Relaxed structures: Pnma SrHfO3(001) on Fm-3m K2Te(110)

1 cell of SrHfO3(001) on 1 of K2Te(110), with [100] along [1-10]; the film is strained by −0.2% and −0.5% in the plane and +0.3% along its normal. The learned potential PET-MAD placed the film on the substrate, for up to three pairs of terminations. DFT then relaxed up to 6 Å on each side of the interface, with the rest of the substrate held and the rest of the film rigid, and the same atoms of each slab alone.

The interface (14 Hf, 14 K, 42 O, 14 Sr and 7 Te atoms), relaxed in r2SCAN+rVV10:
91
Lattice="5.7496 0 0 0 8.1311 0 0 0 51.84" pbc="T T F"
K 2.869 1.867 6.802
K 2.871 6.262 6.798
Te 5.744 8.13 6.868
Te 2.869 4.066 9.539
K 5.747 2.044 9.634
K 5.747 6.087 9.636
Te 0 0 12.462
K 2.875 2.033 12.462
K 2.875 6.098 12.462
K 0 2.033 15.336
Te 2.875 4.066 15.336
K 0 6.098 15.336
Te 0 0 18.211
K 2.875 2.033 18.211
K 2.875 6.098 18.211
Te 2.901 4.052 21.022
K 0.009 6.059 21.049
K 0.036 2.014 21.07
K 2.889 6.202 23.816
K 3.059 2.092 23.893
Te 5.692 8.08 23.909
O 2.533 4.273 25.739
O 2.535 0.096 25.848
O 4.512 2.223 26.452
Sr 1.315 2.135 26.682
Hf 4.21 0.174 26.759
Sr 1.28 6.296 26.787
Hf 4.115 4.174 26.91
O 4.45 6.219 26.98
O 0.257 0.329 28.023
O 0.25 4.043 27.992
O 3.216 0.385 28.526
O 3.171 3.93 28.573
O 1.602 6.245 29.282
Hf 1.474 0.145 29.662
Sr 4.502 2.132 29.698
Hf 1.424 4.229 29.686
Sr 4.205 6.279 29.695
O 1.362 2.184 30.048
O 5.592 4.525 30.951
O 5.607 7.989 30.952
O 2.715 4.521 31.312
O 2.715 7.978 31.311
O 4.253 2.184 32.172
Sr 1.319 6.25 32.55
Hf 4.331 0.151 32.579
Sr 1.593 2.184 32.608
Hf 4.33 4.216 32.579
O 4.408 6.249 32.986
O 0.197 0.456 33.847
O 0.196 3.912 33.847
O 3.072 0.456 34.201
O 3.071 3.912 34.202
O 1.534 6.25 35.062
Sr 4.468 2.184 35.44
Hf 1.456 0.151 35.468
Hf 1.455 4.216 35.469
Sr 4.193 6.25 35.498
O 1.377 2.184 35.876
O 5.59 4.522 36.736
O 5.59 7.977 36.737
O 2.715 4.521 37.091
O 2.715 7.978 37.09
O 4.253 2.184 37.951
Sr 1.319 6.25 38.329
Hf 4.331 0.151 38.358
Sr 1.593 2.184 38.387
Hf 4.33 4.216 38.358
O 4.408 6.249 38.765
O 0.197 0.456 39.626
O 0.196 3.912 39.626
O 3.072 0.456 39.98
O 3.071 3.912 39.98
O 1.547 6.25 40.878
Sr 4.473 2.185 41.225
Sr 4.166 6.25 41.233
Hf 1.487 0.16 41.276
Hf 1.487 4.209 41.276
O 1.309 2.185 41.662
O 5.455 4.458 42.363
O 5.456 8.04 42.364
O 2.682 4.406 42.919
O 2.683 8.095 42.918
Hf 4.563 0.106 44.09
O 4.157 2.187 44.106
Hf 4.563 4.265 44.09
Sr 1.601 2.188 44.184
Sr 1.583 6.253 44.34
O 4.128 6.252 44.532
O 0.482 0.203 45.051
O 0.481 4.169 45.052

The strained slab of Pnma SrHfO3(001) alone (14 Hf, 42 O and 14 Sr atoms), relaxed in r2SCAN+rVV10:
70
Lattice="5.7496 0 0 0 8.1311 0 0 0 33.6" pbc="T T F"
O 2.458 0.098 7.217
O 2.457 4.26 7.217
O 4.553 2.179 7.739
Sr 1.341 2.179 7.914
Sr 1.324 6.245 8.084
Hf 4.118 0.194 8.186
Hf 4.118 4.164 8.186
O 4.503 6.244 8.179
O 0.24 0.329 9.348
O 0.24 4.028 9.348
O 3.219 0.397 9.904
O 3.219 3.961 9.904
O 1.623 6.244 10.599
Hf 1.442 0.138 10.997
Sr 4.52 2.179 11.039
Hf 1.442 4.22 10.997
Sr 4.205 6.245 11.049
O 1.374 2.179 11.387
O 5.608 4.517 12.286
O 5.609 7.971 12.286
O 2.72 4.515 12.645
O 2.721 7.973 12.644
O 4.258 2.179 13.504
Hf 4.336 0.146 13.912
Sr 1.598 2.178 13.941
Hf 4.335 4.211 13.911
Sr 1.324 6.244 13.882
O 4.414 6.244 14.319
O 0.202 0.451 15.179
O 0.202 3.906 15.179
O 3.077 0.45 15.534
O 3.077 3.907 15.534
O 1.539 6.244 16.394
Hf 1.461 0.146 16.801
Sr 4.473 2.179 16.772
Hf 1.461 4.211 16.801
Sr 4.199 6.244 16.83
O 1.383 2.178 17.208
O 5.595 4.516 18.068
O 5.595 7.972 18.069
O 2.72 4.515 18.424
O 2.721 7.973 18.423
O 4.258 2.179 19.283
Hf 4.336 0.146 19.691
Sr 1.598 2.178 19.72
Hf 4.335 4.211 19.69
Sr 1.324 6.244 19.661
O 4.414 6.244 20.098
O 0.202 0.451 20.958
O 0.202 3.906 20.958
O 3.077 0.45 21.312
O 3.077 3.907 21.313
O 1.552 6.245 22.21
Hf 1.493 0.155 22.608
Sr 4.478 2.179 22.557
Hf 1.492 4.204 22.608
Sr 4.171 6.245 22.565
O 1.314 2.179 22.994
O 5.461 4.452 23.695
O 5.462 8.035 23.697
O 2.688 4.4 24.251
O 2.689 8.09 24.25
Hf 4.569 0.101 25.423
O 4.162 2.181 25.439
Hf 4.568 4.259 25.422
Sr 1.606 2.183 25.517
Sr 1.588 6.248 25.672
O 4.133 6.247 25.865
O 0.487 0.198 26.384
O 0.487 4.164 26.384

The interface (14 Hf, 14 K, 42 O, 14 Sr and 7 Te atoms), relaxed in r2SCAN+rVV10:
91
Lattice="5.7496 0 0 0 8.1311 0 0 0 51.84" pbc="T T F"
K 2.869 1.867 6.736
K 2.871 6.262 6.732
Te 5.744 8.13 6.802
Te 2.869 4.066 9.472
K 5.747 2.044 9.568
K 5.747 6.087 9.57
Te 0 0 12.395
K 2.875 2.033 12.395
K 2.875 6.098 12.395
K 0 2.033 15.27
Te 2.875 4.066 15.27
K 0 6.098 15.27
Te 0 0 18.145
K 2.875 2.033 18.145
K 2.875 6.098 18.145
K 5.734 2.056 21.001
Te 2.86 4.06 20.962
K 5.722 6.056 20.983
K 2.874 1.877 23.703
K 2.8 6.244 23.677
Te 5.647 8.101 23.782
O 2.591 0.006 25.683
O 0.619 4.235 25.709
O 4.146 2.249 26.286
Hf 4.266 0.17 26.602
Sr 1.618 2.182 26.792
Hf 4.705 4.141 26.751
Sr 1.421 6.353 26.751
O 4.451 6.2 26.876
O 0.278 0.395 27.917
O 2.987 4.037 28.161
O 0.029 3.752 28.31
O 3.22 0.308 28.376
O 1.506 6.232 29.227
Hf 1.52 0.132 29.595
Sr 4.435 2.113 29.608
Hf 1.554 4.207 29.64
Sr 4.316 6.247 29.568
O 1.599 2.157 29.981
O 5.653 8.019 30.849
O 5.708 4.532 30.945
O 2.795 4.505 31.233
O 2.796 7.963 31.233
O 4.333 2.169 32.093
Hf 4.412 0.136 32.501
Sr 1.673 2.168 32.529
Hf 4.411 4.201 32.5
Sr 1.399 6.234 32.471
O 4.489 6.234 32.907
O 0.277 0.441 33.768
O 0.277 3.896 33.768
O 3.152 0.44 34.122
O 3.152 3.897 34.123
O 1.615 6.234 34.983
Hf 1.537 0.136 35.39
Sr 4.548 2.168 35.361
Hf 1.536 4.201 35.39
Sr 4.274 6.234 35.419
O 1.458 2.168 35.797
O 5.67 4.506 36.657
O 5.67 7.962 36.658
O 2.795 4.505 37.012
O 2.796 7.963 37.012
O 4.333 2.169 37.872
Hf 4.412 0.136 38.28
Sr 1.673 2.168 38.309
Hf 4.411 4.201 38.279
Sr 1.399 6.234 38.25
O 4.489 6.234 38.686
O 0.277 0.441 39.547
O 0.277 3.896 39.547
O 3.152 0.44 39.901
O 3.152 3.897 39.902
O 1.522 6.242 40.779
Hf 1.577 0.139 41.191
Sr 4.513 2.177 41.188
Hf 1.514 4.2 41.178
Sr 4.357 6.201 41.17
O 1.493 2.171 41.563
O 5.539 8.082 42.284
O 3.05 4.566 42.498
O 0.125 4.39 42.696
O 2.735 8.027 42.889
O 4.338 2.174 43.933
Hf 4.628 0.098 44.01
Sr 1.546 2.156 44.086
Hf 4.109 4.255 44.087
Sr 1.466 6.207 44.193
O 4.478 6.227 44.437
O 0.529 0.218 45.011
O 2.47 4.146 45.118

The strained slab of Pnma SrHfO3(001) alone (14 Hf, 42 O and 14 Sr atoms), relaxed in r2SCAN+rVV10:
70
Lattice="5.7496 0 0 0 8.1311 0 0 0 33.6" pbc="T T F"
O 2.557 0.057 7.147
O 0.577 4.255 7.095
O 4.344 2.179 7.763
Sr 1.602 2.193 7.978
Hf 4.686 4.155 8.11
Sr 1.525 6.253 8.097
Hf 4.196 0.171 8.156
O 4.463 6.232 8.247
O 0.337 0.373 9.272
O 2.894 4.018 9.446
O 5.696 3.895 9.739
O 3.272 0.317 9.871
O 1.571 6.236 10.616
Hf 1.495 0.131 10.981
Sr 4.452 2.167 11.008
Hf 1.542 4.206 11.004
Sr 4.314 6.215 10.991
O 1.55 2.165 11.373
O 5.647 8.002 12.233
O 5.717 4.536 12.35
O 2.791 4.503 12.62
O 2.792 7.961 12.62
O 4.329 2.167 13.48
Hf 4.407 0.134 13.887
Sr 1.669 2.166 13.916
Hf 4.407 4.199 13.887
Sr 1.395 6.232 13.858
O 4.485 6.232 14.294
O 0.273 0.439 15.155
O 0.273 3.894 15.155
O 3.148 0.438 15.509
O 3.147 3.894 15.51
O 1.61 6.232 16.37
Sr 4.544 2.166 16.748
Hf 1.532 0.134 16.777
Hf 1.532 4.199 16.777
Sr 4.269 6.232 16.806
O 1.454 2.166 17.184
O 5.666 4.504 18.044
O 5.666 7.96 18.045
O 2.791 4.503 18.399
O 2.792 7.961 18.398
O 4.329 2.167 19.259
Sr 1.395 6.232 19.637
Hf 4.407 0.134 19.666
Sr 1.669 2.166 19.695
Hf 4.407 4.199 19.666
O 4.485 6.232 20.073
O 0.273 0.439 20.934
O 0.273 3.894 20.934
O 3.148 0.438 21.288
O 3.147 3.894 21.289
O 1.518 6.24 22.166
Hf 1.573 0.137 22.578
Sr 4.509 2.175 22.575
Hf 1.51 4.198 22.565
Sr 4.353 6.199 22.556
O 1.489 2.169 22.95
O 5.534 8.079 23.671
O 3.046 4.564 23.885
O 0.12 4.388 24.083
O 2.731 8.025 24.276
O 4.334 2.172 25.32
Hf 4.624 0.096 25.396
Sr 1.541 2.154 25.473
Hf 4.105 4.253 25.474
Sr 1.461 6.205 25.58
O 4.474 6.225 25.824
O 0.525 0.216 26.398
O 2.466 4.144 26.505
